Relaxed point defects in Sr2SnO4 (Cmce)

Each is one defect in a periodic cell, named by the atoms that it adds and removes. Nearby atoms may have rearranged, and its site needn't be the most stable one. Unless it was free, the lattice is the bulk crystal's, which may come from another functional.

One interstitial S atom (O48SSn12Sr24, charge +2), loosely relaxed in r2SCAN:
85
Lattice="0 0 -11.6118 8.5783 6.2671 -5.8059 8.5783 -6.2671 -5.8059" pbc="T T T"
O 15.623 -0.185 -21.864
O 14.301 2.061 -20.604
Sn 14.256 0.04 -20.326
O 14.194 -2.021 -20.038
O 15.797 0.177 -18.942
O 12.946 0.258 -18.777
O 11.432 -1.999 -17.663
Sr 14.171 -1.826 -17.418
Sn 11.435 0.037 -17.406
Sr 14.366 1.811 -17.306
Sr 8.589 1.858 -17.264
O 8.754 -4.325 -17.1
O 11.489 2.048 -17.077
O 15.634 -0.151 -16.076
O 9.92 -0.122 -16.018
O 7.066 -0.245 -15.911
O 12.78 -0.239 -15.857
S 10.361 4.182 -15.74
O 11.198 -4.17 -14.92
O 8.317 1.992 -14.65
O 14.218 2.036 -14.722
Sr 8.544 -4.411 -14.563
Sr 5.699 1.808 -14.607
Sr 5.781 -1.842 -14.53
Sr 11.345 -1.842 -14.464
Sn 8.539 -0.014 -14.496
Sn 14.324 -0.015 -14.516
Sr 11.565 1.685 -14.512
O 8.58 -2.054 -14.305
Sr 8.106 4.305 -14.214
O 4.44 0.077 -13.239
O 10.084 0.15 -13.16
O 15.85 0.269 -13.18
O 12.966 0.125 -12.981
O 7.242 0.107 -12.919
Sr 3.271 -2 -12.159
O 11.464 -2.062 -11.867
O 5.765 -2.057 -11.822
O 8.645 4.237 -11.785
Sr 14.255 -1.852 -11.696
Sr 8.532 -1.834 -11.694
Sr 2.897 1.871 -11.668
Sn 8.596 -6.251 -11.613
Sn 5.708 0.002 -11.595
Sn 11.427 -0.04 -11.626
Sr 8.616 1.812 -11.565
Sr 14.269 1.833 -11.571
O 11.417 2.016 -11.476
O 8.562 -4.216 -11.409
O 5.644 2.035 -11.385
O 4.053 -0.205 -10.335
O 9.917 -0.186 -10.247
O 12.758 -0.158 -10.082
O 7.026 -0.171 -10.037
O 1.226 -0.524 -9.814
O 8.559 2.041 -8.995
Sr 11.416 1.783 -8.899
Sr 8.62 -4.407 -8.809
O 11.381 -4.211 -8.827
Sr 5.925 1.882 -8.773
Sn 8.59 0.002 -8.695
Sn 2.931 0.195 -8.676
Sr 8.546 4.427 -8.68
O 2.795 -2.036 -8.618
Sr 5.787 -1.849 -8.64
Sr 11.423 -1.811 -8.605
O 5.841 4.228 -8.466
O 8.58 -2.038 -8.437
O 4.489 0.208 -7.469
O 10.105 0.239 -7.339
O 1.651 0.172 -7.102
O 7.281 0.187 -7.139
O 5.647 -2.033 -6.074
O 8.516 4.219 -6.06
Sr 8.619 -1.858 -5.841
Sn 5.732 0.01 -5.826
Sn 8.557 6.221 -5.843
Sr 2.814 -1.85 -5.724
Sr 2.866 1.876 -5.641
O 5.724 2.046 -5.576
O 4.176 -0.065 -4.499
O 1.309 -0.097 -4.229
O 2.901 -2.062 -2.967
Sn 2.859 0.014 -2.93
O 1.613 0.004 -1.286

One interstitial S atom (O48SSn12Sr24, charge +4), loosely relaxed in r2SCAN:
85
Lattice="0 0 -11.6118 8.5783 6.2671 -5.8059 8.5783 -6.2671 -5.8059" pbc="T T T"
O 15.757 -0.315 -21.741
O 14.358 2.029 -20.654
Sn 14.23 0.052 -20.268
O 14.242 -1.976 -19.949
O 15.677 0.217 -18.796
O 12.801 0.561 -18.769
O 11.69 -2.08 -17.633
Sn 8.576 -6.224 -17.388
Sn 11.45 -0.118 -17.4
O 8.895 3.894 -17.359
O 8.423 -4.231 -17.31
Sr 14.297 -1.866 -17.336
Sr 14.484 1.864 -17.297
O 10.75 2.412 -16.803
S 9.71 3.34 -16.148
O 9.995 -0.334 -16.014
O 7.227 -0.094 -16.044
O 12.813 0.267 -15.956
O 15.751 -0.116 -15.904
O 8.76 2.383 -15.374
Sr 8.57 -4.452 -14.59
O 14.051 -2.044 -14.566
Sn 8.598 -0.155 -14.561
Sr 5.593 1.878 -14.636
Sr 5.726 -1.871 -14.548
Sn 14.329 -0.041 -14.475
Sr 11.486 -1.88 -14.442
Sr 11.684 1.86 -14.281
O 8.475 -2.111 -14.207
Sr 8.305 4.585 -14.107
O 10.007 0.311 -13.175
O 7.203 0.472 -13.226
O 4.308 0.273 -13.059
O 15.797 -0.393 -13.004
O 12.942 0.074 -12.984
O 5.725 -1.991 -11.958
O 11.346 -2.026 -11.861
Sr 3.186 -1.634 -11.848
Sr 8.654 -1.879 -11.671
Sn 5.815 0.056 -11.669
O 8.505 4.22 -11.685
Sn 8.588 -6.244 -11.558
Sr 14.16 -1.831 -11.63
Sn 11.425 0 -11.622
Sr 14.301 1.839 -11.561
Sr 2.924 1.83 -11.5
O 11.499 2.042 -11.484
Sr 8.561 1.814 -11.446
O 8.602 -4.223 -11.339
O 5.851 2.047 -11.317
O 7.239 -0.285 -10.267
O 1.489 -0.123 -10.25
O 4.356 -0.112 -10.168
O 10.006 -0.054 -10.193
O 12.806 -0.211 -10.096
Sr 11.426 1.834 -8.878
O 2.791 2.019 -8.917
Sn 8.584 -0.079 -8.763
Sr 5.656 1.818 -8.781
O 8.505 1.987 -8.786
Sr 8.666 4.417 -8.785
Sr 8.612 -4.443 -8.731
Sn 2.859 -0.028 -8.714
O 5.903 -4.269 -8.628
Sr 11.405 -1.867 -8.633
Sr 5.689 -1.834 -8.627
O 8.749 -2.079 -8.514
O 3.104 -2.034 -8.399
O 7.05 -0.066 -7.381
O 1.34 0.072 -7.311
O 10.038 0.14 -7.232
O 4.211 0.237 -7.201
Sr 8.293 1.557 -6.149
O 5.673 -2.043 -5.917
Sr 8.471 -1.888 -5.95
Sr 2.921 -1.813 -5.855
Sn 5.664 -0.013 -5.823
Sr 2.781 1.83 -5.775
O 5.811 2.042 -5.703
O 1.481 -0.186 -4.378
O 4.339 -0.078 -4.308
O 2.827 2.05 -3.138
Sn 2.87 0.027 -2.913
O 2.933 -2.034 -2.715
O 1.411 0.032 -1.441

One interstitial S atom (O48SSn12Sr24, charge +6), loosely relaxed in r2SCAN:
85
Lattice="0 0 -11.6118 8.5783 6.2671 -5.8059 8.5783 -6.2671 -5.8059" pbc="T T T"
O 15.79 -0.377 -21.72
O 14.387 2.007 -20.653
Sn 14.215 0.043 -20.265
O 14.15 -1.969 -19.887
O 15.638 0.218 -18.762
O 12.783 0.585 -18.773
O 11.532 -2.05 -17.516
Sn 11.445 -0.075 -17.396
O 9.259 3.976 -17.419
Sn 8.595 6.184 -17.405
Sr 14.47 1.883 -17.286
Sr 14.241 -1.867 -17.245
O 8.676 -4.367 -17.137
O 11.096 2.823 -16.534
O 10.013 0.063 -15.964
O 7.18 0.223 -15.966
O 12.844 0.231 -15.973
S 10.001 3.712 -15.97
O 15.75 -0.026 -15.889
O 8.898 2.826 -15.413
Sr 5.776 -1.868 -14.689
Sr 5.55 1.882 -14.652
O 14.07 -2.054 -14.604
Sr 8.484 -4.431 -14.535
Sr 11.47 -1.926 -14.487
Sn 8.575 -0.075 -14.538
Sn 14.334 -0.045 -14.467
O 10.735 3.968 -14.521
O 8.491 -2.05 -14.416
Sr 11.655 1.708 -14.286
Sr 8.129 4.514 -13.932
O 4.377 0.222 -13.169
O 7.232 0.584 -13.165
O 9.981 0.243 -13.122
O 15.802 -0.413 -13.01
O 12.93 -0.01 -12.99
Sr 3.309 -1.748 -12.191
O 5.867 -1.968 -12.05
O 11.332 -2.055 -11.879
Sr 14.115 -1.855 -11.659
Sr 8.63 -1.841 -11.704
Sn 5.803 0.045 -11.67
Sn 8.568 -6.197 -11.555
Sn 11.42 -0.043 -11.613
Sr 2.953 1.837 -11.594
Sr 14.304 1.814 -11.567
O 11.509 2.013 -11.526
O 8.53 4.248 -11.544
O 8.595 -4.18 -11.413
Sr 8.595 1.811 -11.399
O 5.632 2.009 -11.281
O 1.441 -0.789 -10.171
O 4.236 -0.38 -10.208
O 7.208 -0.214 -10.222
O 10.01 -0.075 -10.159
O 12.813 -0.215 -10.105
O 2.77 1.901 -8.99
O 11.422 -4.18 -8.912
Sr 11.422 1.812 -8.924
Sr 5.711 1.814 -8.757
O 8.511 2.013 -8.795
Sr 8.652 4.429 -8.824
Sr 8.642 -4.431 -8.744
Sr 5.905 -1.855 -8.662
Sn 2.845 -0.082 -8.725
Sn 8.596 -0.042 -8.71
Sr 11.389 -1.841 -8.619
O 5.86 -4.267 -8.54
O 8.681 -2.055 -8.445
O 4.21 -0.418 -7.31
O 1.35 0.042 -7.326
O 7.082 -0.006 -7.337
O 10.034 0.234 -7.198
Sr 8.362 1.706 -6.041
O 5.575 1.998 -5.975
Sn 5.684 -0.047 -5.855
Sr 8.549 -1.926 -5.835
Sr 2.8 1.836 -5.774
O 5.952 -2.055 -5.721
Sr 2.79 -1.841 -5.69
O 1.434 -0.059 -4.359
O 4.274 -0.03 -4.429
O 2.911 -2.019 -2.969
Sn 2.874 0.07 -2.963
O 1.506 0.043 -1.395

One interstitial S atom (O48SSn12Sr24, charge -1, atomic moments summing to 0.8 μB), loosely relaxed in r2SCAN:
85
Lattice="0 0 -11.6118 8.5783 6.2671 -5.8059 8.5783 -6.2671 -5.8059" pbc="T T T"
O 15.796 0.133 -21.66
O 14.188 2.049 -20.424
Sn 14.319 0.005 -20.284
O 12.845 -0.003 -18.892
O 15.707 0.176 -18.797
O 11.471 -2.221 -17.788
Sr 14.42 -1.885 -17.548
Sn 8.574 -6.25 -17.375
Sn 11.473 -0.265 -17.378
Sr 8.554 1.884 -17.357
Sr 14.453 1.861 -17.376
O 8.789 -4.227 -17.196
S 11.572 2.098 -16.973
O 12.972 -0.508 -15.988
O 7.241 -0.232 -16.015
O 10.092 -0.521 -15.878
O 15.824 -0.296 -15.89
O 14.325 1.981 -14.811
O 8.732 1.965 -14.744
Sr 5.838 1.825 -14.637
Sr 8.651 -4.44 -14.541
Sr 5.775 -1.833 -14.471
Sn 8.631 -0.083 -14.512
Sn 14.33 -0.051 -14.506
Sr 8.581 4.402 -14.541
O 5.891 4.215 -14.394
Sr 11.542 -1.885 -14.329
Sr 11.384 1.897 -14.184
O 8.481 -2.097 -14.142
O 12.85 0.127 -13.072
O 7.136 0.241 -13.136
O 9.979 0.084 -12.962
O 4.286 0.333 -13.039
O 15.708 0.305 -13
O 8.559 4.169 -11.96
O 5.696 -2.003 -11.909
Sr 3.003 -1.589 -11.846
O 11.42 -2.079 -11.741
Sr 8.64 -1.878 -11.627
Sr 14.328 -1.851 -11.602
Sn 5.778 0.027 -11.622
Sn 11.465 -0.033 -11.559
Sn 8.607 6.183 -11.6
Sr 2.826 1.796 -11.487
Sr 8.563 1.815 -11.527
Sr 14.26 1.811 -11.475
O 11.492 2.027 -11.46
O 8.588 -4.283 -11.347
O 5.862 2.044 -11.311
O 1.514 -0.272 -10.181
O 7.235 -0.31 -10.237
O 12.95 -0.179 -10.186
O 4.378 -0.123 -10.106
O 10.1 -0.105 -10.069
O 11.252 -4.223 -8.96
O 8.374 1.972 -9.023
O 2.805 2.03 -8.93
Sr 8.61 -4.488 -8.778
Sr 5.785 1.829 -8.752
Sr 5.7 -1.883 -8.665
Sr 11.402 -1.866 -8.66
Sn 2.898 -0.016 -8.673
Sn 8.591 -0.036 -8.707
Sr 11.514 1.881 -8.704
O 8.618 -2.098 -8.554
Sr 8.602 4.31 -8.432
O 3.012 -2.016 -8.311
O 5.8 4.196 -8.302
O 7.091 0.007 -7.343
O 1.411 0.174 -7.28
O 9.952 0.015 -7.161
O 4.282 0.288 -7.199
O 10.214 2.993 -7.043
O 5.641 -2.047 -5.96
Sr 8.594 -1.87 -5.941
Sn 5.765 0.02 -5.818
O 8.19 4.308 -5.756
Sr 2.984 -1.827 -5.749
Sr 2.802 1.801 -5.728
O 5.943 2.049 -5.626
O 1.489 -0.258 -4.399
O 4.377 0.142 -4.358
O 3.26 -1.946 -3.004
Sn 2.906 0.04 -2.948
O 1.417 -0.022 -1.487

One interstitial S atom (O48SSn12Sr24, charge +1, atomic moments summing to 0.8 μB), loosely relaxed in r2SCAN:
85
Lattice="0 0 -11.6118 8.5783 6.2671 -5.8059 8.5783 -6.2671 -5.8059" pbc="T T T"
O 15.597 -0.145 -21.896
O 14.267 2.054 -20.633
Sn 14.245 0.02 -20.361
O 14.294 -2.04 -20.112
O 15.764 0.15 -18.984
O 12.905 0.215 -18.851
O 11.474 -2.026 -17.781
Sr 14.165 -1.853 -17.539
Sn 11.408 -0.022 -17.484
Sr 14.329 1.834 -17.358
Sr 8.597 1.831 -17.318
O 8.587 -4.242 -17.24
O 11.367 2.008 -17.222
O 15.687 -0.407 -16.098
O 9.955 -0.235 -16.022
O 12.815 -0.209 -15.965
O 7.081 -0.12 -15.939
O 11.56 -4.028 -15.057
O 14.428 1.971 -14.825
Sr 8.416 -4.396 -14.673
Sr 11.429 1.484 -14.707
O 8.533 2.011 -14.73
Sn 14.34 -0.053 -14.567
Sr 5.699 1.811 -14.578
Sr 5.701 -1.834 -14.481
Sn 8.527 -0.027 -14.522
S 11.167 4.196 -14.513
Sr 8.253 4.39 -14.539
Sr 11.434 -1.82 -14.418
O 8.476 -2.053 -14.297
O 14.278 -2.064 -14.257
O 12.21 3.485 -13.571
O 4.312 0.108 -13.136
O 10.025 0.114 -13.126
O 15.797 0.133 -13.149
O 12.898 0.165 -13.055
O 7.167 0.178 -13.006
O 8.873 4.309 -12.051
O 5.673 -2.059 -11.887
O 11.459 -2.058 -11.865
Sr 2.841 -1.871 -11.809
Sn 8.584 -6.213 -11.676
Sr 8.496 -1.861 -11.712
Sr 14.243 -1.838 -11.723
Sr 2.873 1.889 -11.72
Sn 5.676 -0.026 -11.616
Sn 11.407 -0.024 -11.617
Sr 8.641 1.87 -11.637
Sr 14.267 1.852 -11.631
O 5.622 2.019 -11.422
O 8.327 -4.218 -11.281
O 11.338 1.989 -11.281
O 4.16 -0.264 -10.195
O 9.905 -0.266 -10.242
O 7.048 -0.196 -10.123
O 12.767 -0.208 -10.117
O 1.307 -0.208 -10.022
O 8.542 2.054 -9.069
Sr 5.793 1.866 -8.853
Sr 8.544 -4.422 -8.77
Sr 11.429 1.814 -8.775
Sr 11.366 -1.827 -8.688
Sn 8.547 0.02 -8.748
Sn 2.819 0.366 -8.717
Sr 5.861 -1.877 -8.623
Sr 8.562 4.426 -8.631
O 8.514 -2.025 -8.441
O 4.304 0.223 -7.342
O 10.018 0.192 -7.347
O 7.179 0.281 -7.235
O 1.466 0.662 -7.232
O 5.852 -2.003 -6.02
O 8.575 4.206 -6.013
Sr 8.506 -1.841 -5.886
Sn 5.705 0.034 -5.837
Sn 8.567 6.249 -5.811
Sr 2.801 -1.886 -5.584
Sr 2.949 1.875 -5.614
O 5.633 2.061 -5.528
O 4.239 -0.152 -4.398
O 1.359 -0.077 -4.321
O 2.836 2.054 -3.046
Sn 2.833 0.008 -2.911
O 2.813 -2.053 -2.819
O 1.486 0.089 -1.389

One interstitial S atom (O48SSn12Sr24, charge +3, atomic moments summing to 0.8 μB), loosely relaxed in r2SCAN:
85
Lattice="0 0 -11.6118 8.5783 6.2671 -5.8059 8.5783 -6.2671 -5.8059" pbc="T T T"
O 15.667 -0.235 -21.826
O 14.332 2.057 -20.63
Sn 14.257 0.047 -20.316
O 14.19 -2.017 -19.998
O 15.775 0.196 -18.914
O 12.925 0.305 -18.793
O 11.451 -1.995 -17.661
Sr 14.164 -1.837 -17.368
Sn 11.436 0.042 -17.41
Sr 8.595 1.828 -17.332
Sr 14.361 1.831 -17.312
O 8.763 -4.334 -17.069
O 11.453 2.068 -17.075
O 9.938 -0.156 -16.011
O 15.657 -0.09 -16.047
O 12.793 -0.217 -15.875
O 7.076 -0.112 -15.903
S 10.27 4.134 -15.745
O 11.196 -4.183 -14.909
O 14.213 2.049 -14.707
O 8.522 2.064 -14.693
Sr 5.791 -1.834 -14.566
Sr 5.665 1.815 -14.623
Sr 8.515 -4.382 -14.538
Sr 11.37 -1.846 -14.465
Sn 8.555 0.018 -14.501
Sn 14.32 0.001 -14.514
Sr 11.55 1.63 -14.506
O 11.222 4.129 -14.487
O 8.505 -2.022 -14.317
Sr 8.056 4.328 -14.138
O 4.42 0.098 -13.221
O 15.831 0.247 -13.16
O 10.067 0.105 -13.134
O 12.955 0.112 -12.989
O 7.219 0.256 -12.962
Sr 3.252 -1.986 -12.174
O 11.48 -2.071 -11.864
O 5.78 -2.029 -11.887
Sr 8.527 -1.82 -11.715
Sr 14.226 -1.846 -11.707
Sr 2.906 1.884 -11.676
O 8.582 4.239 -11.733
Sn 8.589 -6.241 -11.611
Sn 11.432 -0.051 -11.62
Sn 5.706 0.015 -11.598
Sr 14.264 1.832 -11.569
Sr 8.645 1.813 -11.529
O 11.416 2.011 -11.474
O 8.632 -4.207 -11.436
O 5.575 2.024 -11.301
O 4.031 -0.303 -10.312
O 9.937 -0.19 -10.228
O 7.05 -0.168 -10.067
O 12.785 -0.159 -10.093
O 1.276 -0.604 -9.879
O 8.571 2.031 -8.964
Sr 11.419 1.783 -8.886
Sr 8.635 -4.415 -8.808
Sn 8.596 -0.015 -8.695
Sn 2.94 0.202 -8.68
Sr 5.936 1.879 -8.731
Sr 8.555 4.427 -8.706
Sr 5.854 -1.853 -8.607
Sr 11.43 -1.816 -8.604
O 5.841 4.237 -8.5
O 8.561 -2.052 -8.443
O 4.464 0.103 -7.458
O 10.091 0.224 -7.324
O 1.609 0.089 -7.171
O 7.26 0.155 -7.164
O 5.704 -2.031 -5.988
O 8.641 4.224 -6.022
Sn 8.545 6.236 -5.856
Sr 8.606 -1.865 -5.832
Sn 5.736 0.018 -5.825
Sr 2.819 -1.848 -5.699
Sr 2.831 1.875 -5.657
O 5.704 2.055 -5.65
O 4.19 -0.051 -4.494
O 1.335 -0.103 -4.263
O 2.819 2.06 -3.05
O 2.912 -2.058 -2.969
Sn 2.862 0.021 -2.934
O 1.59 0.035 -1.309

One interstitial S atom (O48SSn12Sr24, charge +5, atomic moments summing to 0.8 μB), loosely relaxed in r2SCAN:
85
Lattice="0 0 -11.6118 8.5783 6.2671 -5.8059 8.5783 -6.2671 -5.8059" pbc="T T T"
O 15.725 -0.328 -21.753
O 14.328 2.006 -20.642
Sn 14.213 0.03 -20.271
O 14.225 -1.989 -19.918
O 15.675 0.233 -18.809
O 12.797 0.526 -18.761
O 11.58 -2.086 -17.594
Sn 11.44 -0.119 -17.392
Sr 14.272 -1.879 -17.29
Sr 14.469 1.865 -17.299
O 9.103 4.018 -17.345
O 11.01 2.553 -16.653
O 10.015 -0.168 -15.959
O 7.189 0.193 -15.98
O 12.831 0.188 -15.956
S 10.022 3.476 -15.96
O 15.74 -0.056 -15.922
O 9.006 2.565 -15.292
Sr 8.48 -4.454 -14.601
O 14.115 -2.054 -14.592
Sr 5.744 -1.877 -14.646
Sr 5.55 1.869 -14.637
O 10.9 3.99 -14.62
Sn 8.577 -0.117 -14.541
Sn 14.355 -0.054 -14.47
Sr 11.521 -1.886 -14.445
O 14.409 1.996 -14.391
O 8.432 -2.085 -14.342
Sr 11.693 1.684 -14.258
Sr 8.227 4.593 -14.079
O 7.219 0.526 -13.173
O 4.349 0.226 -13.135
O 9.985 0.241 -13.128
O 15.817 -0.411 -13.016
O 12.944 -0.021 -12.978
Sr 3.21 -1.685 -12.064
O 5.795 -1.991 -12.01
O 11.317 -2.044 -11.85
Sr 8.639 -1.864 -11.695
Sn 5.801 0.03 -11.666
Sn 8.578 -6.208 -11.567
Sr 14.147 -1.845 -11.645
Sn 0.021 -0.004 -11.574
Sn 11.421 -0.036 -11.599
Sr 14.343 1.823 -11.573
O 8.524 4.242 -11.645
Sr 2.954 1.809 -11.528
O 11.515 2.016 -11.537
O 8.59 -4.196 -11.386
Sr 8.568 1.821 -11.424
O 5.68 2.005 -11.294
O 4.275 -0.33 -10.192
O 7.22 -0.237 -10.236
O 10.008 -0.038 -10.16
O 12.791 -0.243 -10.085
O 1.415 0.127 -10.139
Sr 11.45 1.819 -8.903
Sr 5.681 1.826 -8.752
O 8.501 2.018 -8.788
Sr 8.641 4.43 -8.802
Sr 8.622 -4.432 -8.695
Sr 5.876 -1.845 -8.684
Sn 2.846 0.013 -8.744
Sn 8.595 -0.034 -8.722
O 3.06 2.012 -8.743
Sr 11.376 -1.864 -8.626
O 8.694 -2.045 -8.476
O 4.208 -0.43 -7.318
O 1.402 0.039 -7.281
O 7.075 -0.017 -7.344
O 10.027 0.238 -7.189
Sr 8.325 1.702 -6.066
Sr 8.502 -1.888 -5.878
Sn 5.665 -0.054 -5.856
O 5.603 1.996 -5.935
O 8.388 -4.263 -5.768
Sr 2.815 1.841 -5.813
O 5.912 -2.053 -5.723
Sr 2.798 -1.836 -5.707
O 4.272 -0.056 -4.41
O 1.424 -0.112 -4.348
O 2.854 2.073 -3.135
Sn 2.863 0.061 -2.951
O 2.913 -2.025 -2.881
O 1.481 0.057 -1.413

One interstitial F atom (FO48Sn12Sr24, charge -1), loosely relaxed in r2SCAN:
85
Lattice="0 0 -11.6118 8.5783 6.2671 -5.8059 8.5783 -6.2671 -5.8059" pbc="T T T"
O 15.841 -0.171 -21.642
O 14.274 2.056 -20.632
Sn 14.28 0.03 -20.314
O 14.293 -2.015 -20.03
O 12.726 0.207 -18.986
O 15.578 0.299 -18.74
O 11.349 -2 -17.658
Sr 14.334 -1.814 -17.48
Sr 8.652 -1.819 -17.439
Sn 11.428 0.048 -17.4
Sr 8.498 1.883 -17.324
Sr 14.202 1.929 -17.255
O 8.655 -4.203 -17.124
O 11.522 2.077 -17.091
O 7.243 -0.162 -16.082
O 12.963 -0.238 -16.066
O 15.818 0.082 -15.856
O 10.097 -0.149 -15.842
O 8.534 2.064 -14.753
Sr 5.665 1.87 -14.581
Sr 8.54 -4.419 -14.528
Sr 5.714 -1.837 -14.522
Sn 8.552 0.026 -14.508
Sn 14.27 0.02 -14.495
Sr 11.414 1.837 -14.515
O 13.927 2.009 -14.461
Sr 8.572 4.427 -14.454
Sr 11.383 -1.842 -14.441
O 8.551 -2.02 -14.292
O 7.004 0.199 -13.189
O 12.735 -0.079 -13.138
O 4.132 0.356 -12.974
O 9.866 0.228 -12.942
O 15.598 0.244 -12.935
O 5.445 -1.979 -12.077
O 11.283 -2.052 -11.804
O 8.394 4.251 -11.806
Sr 8.611 -1.879 -11.681
Sr 2.891 -1.828 -11.726
Sr 14.353 -1.807 -11.712
Sn 8.576 -6.241 -11.634
O 8.927 -4.255 -11.603
Sn 5.68 0.002 -11.639
Sn 11.412 -0.02 -11.602
Sr 14.196 1.86 -11.589
Sr 8.471 1.845 -11.526
Sr 2.775 1.878 -11.522
O 11.527 2.036 -11.436
O 5.744 2.055 -11.361
O 1.551 -0.206 -10.305
O 7.246 -0.166 -10.277
O 12.965 -0.223 -10.265
F 7.118 -2.997 -10.168
O 4.395 -0.171 -10.052
O 10.12 -0.091 -10.031
O 11.365 -4.197 -9.01
O 8.558 2.074 -8.969
Sr 8.639 -4.312 -8.856
O 2.855 2.036 -8.933
Sr 5.703 1.843 -8.812
Sr 11.407 1.875 -8.797
Sn 2.849 -0.018 -8.726
Sn 8.581 0.03 -8.688
Sr 8.541 4.473 -8.667
Sr 5.7 -1.871 -8.617
Sr 11.43 -1.814 -8.627
O 2.863 -2.053 -8.466
O 5.863 4.239 -8.54
O 8.81 -1.956 -8.285
O 1.287 0.022 -7.429
O 7.021 0.174 -7.376
O 4.173 0.193 -7.159
O 9.899 0.369 -7.116
O 8.5 4.252 -6.064
O 5.649 -2.016 -6.001
Sr 2.921 -1.83 -5.896
Sn 8.567 -6.235 -5.808
Sn 5.709 0.028 -5.812
Sr 2.831 1.851 -5.754
O 5.762 2.076 -5.582
O 1.518 -0.263 -4.472
O 4.375 -0.106 -4.26
Sn 2.832 0.027 -2.914
O 2.873 -2.015 -2.669
O 1.285 0.19 -1.584

One interstitial F atom (FO48Sn12Sr24, charge +1), loosely relaxed in r2SCAN:
85
Lattice="0 0 -11.6118 8.5783 6.2671 -5.8059 8.5783 -6.2671 -5.8059" pbc="T T T"
O 15.596 -0.197 -21.929
O 14.261 2.03 -20.456
Sn 14.297 -0.037 -20.342
O 15.872 0.143 -19.043
O 13.002 0.106 -18.753
O 11.544 -2.048 -17.57
Sr 14.288 -1.884 -17.552
Sr 14.417 1.852 -17.627
Sn 11.459 -0.006 -17.431
Sr 8.601 1.835 -17.423
O 11.359 2.045 -17.319
O 8.533 -4.236 -17.124
O 15.606 -0.193 -16.186
O 9.924 -0.172 -16.084
O 7.048 -0.194 -15.884
O 12.768 -0.002 -15.81
Sr 11.196 1.88 -14.755
O 8.567 2.036 -14.824
Sr 8.699 -4.438 -14.564
Sn 14.378 -0.019 -14.623
Sr 5.771 1.819 -14.639
Sr 5.65 -1.817 -14.483
Sr 11.406 -1.84 -14.497
Sn 8.571 -0.012 -14.533
Sr 8.514 4.422 -14.48
O 8.619 -2.046 -14.296
O 14.316 -2.018 -14.304
O 5.765 4.192 -14.321
O 13.301 1.473 -13.532
O 15.846 0.288 -13.281
O 4.394 0.227 -13.204
O 10.129 0.177 -13.186
O 7.262 0.225 -12.98
O 12.999 0.152 -12.857
O 5.758 -2.023 -11.955
O 11.638 -1.995 -11.955
O 8.59 4.19 -11.891
Sr 8.448 -1.872 -11.737
Sr 14.282 -1.881 -11.691
Sr 2.829 -1.823 -11.736
Sn 8.617 6.229 -11.668
Sn 5.719 0.006 -11.641
O 8.634 -4.254 -11.51
Sn 11.359 -0.002 -11.548
Sr 2.915 1.831 -11.525
Sr 8.608 1.83 -11.512
Sr 14.433 1.873 -11.384
O 5.694 2.033 -11.346
O 11.266 2.003 -11.242
O 9.844 -0.377 -10.276
O 4.183 -0.201 -10.309
O 1.323 -0.23 -10.091
O 7.022 -0.218 -10.056
O 12.716 -0.163 -10.008
F 6.28 -4.014 -9.46
O 2.813 2.019 -8.951
Sr 8.724 -4.405 -8.875
O 8.59 1.992 -8.938
Sr 5.774 1.835 -8.792
Sn 8.571 -0.06 -8.71
Sn 2.875 -0.035 -8.748
Sr 11.457 1.847 -8.706
Sr 8.592 4.394 -8.675
Sr 5.685 -1.85 -8.612
Sr 11.423 -1.859 -8.603
O 2.958 -2.072 -8.523
O 8.569 -2.082 -8.397
O 10.128 0.094 -7.376
O 4.424 0.17 -7.411
O 1.582 0.096 -7.18
O 7.249 0.171 -7.168
O 8.557 4.242 -6.137
O 5.748 -2.054 -6.032
Sn 8.577 -6.258 -5.853
Sr 2.851 -1.906 -5.921
Sr 8.544 -1.85 -5.872
Sn 5.719 -0.009 -5.829
Sr 2.917 1.854 -5.819
O 5.704 2.028 -5.596
O 4.177 -0.194 -4.502
O 1.316 -0.221 -4.275
O 2.815 2.047 -3.234
Sn 2.864 0.012 -2.945
O 2.898 -2.027 -2.672
O 1.543 0.214 -1.373
